Relaxed crystal structures

Fe3O4 (Imma), relaxed in r2SCANh:
{"group": "Imma", "cell": {"a": 6.037, "b": 11.773, "c": 8.35}, "sites": [["Fe", "4a", 0, 0, 0], ["Fe", "4e", 0, 0.25, 0.9684], ["Fe", "8g", 0.25, 0.1338, 0.25], ["Fe", "8h", 0, 0.1161, 0.6179], ["O", "4e", 0, 0.25, 0.2263], ["O", "4e", 0, 0.25, 0.742], ["O", "8h", 0, 0.0087, 0.2418], ["O", "16j", 0.2417, 0.1247, 0.0072]]}

Fe3O4 (Imma), relaxed in r2SCAN+U:
{"group": "Imma", "cell": {"a": 6.007, "b": 12.033, "c": 8.39}, "sites": [["Fe", "4a", 0, 0, 0], ["Fe", "4e", 0, 0.25, 0.9668], ["Fe", "8g", 0.25, 0.132, 0.25], ["Fe", "8h", 0, 0.1158, 0.6194], ["O", "4e", 0, 0.25, 0.2275], ["O", "4e", 0, 0.25, 0.7361], ["O", "8h", 0, 0.0074, 0.2403], ["O", "16j", 0.2414, 0.1189, 0.0082]]}

Fe11O16 (C2), relaxed in r2SCAN+U:
{"group": "C2", "cell": {"a": 10.296, "b": 12.003, "c": 5.915, "beta": 124.93}, "sites": [["Fe", "2a", 0, 0.0242, 0], ["Fe", "2b", 0, 0.252, 0.5], ["Fe", "2b", 0, 1.005, 0.5], ["Fe", "4c", 0.1236, 0.4963, 0.8679], ["Fe", "4c", 0.1214, 0.7641, 0.8701], ["Fe", "4c", 0.2267, 0.6338, 0.4847], ["Fe", "4c", 0.2385, 0.3805, 0.4788], ["O", "4c", 0.0026, 0.6295, 0.7613], ["O", "4c", -0.01, 0.3746, 0.7217], ["O", "4c", -0.0088, 0.8931, 0.7403], ["O", "4c", 0.0333, 0.1266, 0.311], ["O", "4c", 0.2527, 1.0062, 0.2736], ["O", "4c", 0.246, 0.2567, 0.7338], ["O", "4c", 0.2493, 1.0006, 0.7389], ["O", "4c", 0.2708, 0.2546, 0.2965]]}
